Relaxed structures: bilayer (IO)2SO4

The layers stand free in vacuum.

One layer alone (2 I, 6 O and 1 S atoms), relaxed in r2SCAN+rVV10:
9
Lattice="4.6693 -0.0078 0 -2.3471 7.6019 0 0 0 21.6" pbc="T T F"
O 2.391 0.257 11.937
O 2.165 3.188 11.955
O 1.725 6.18 11.953
I 0.95 1.885 12.823
I -1.387 4.581 12.84
S 0.895 7.03 12.838
O 4.075 0.277 13.722
O -0.17 3.274 13.7
O 0.046 6.202 13.742
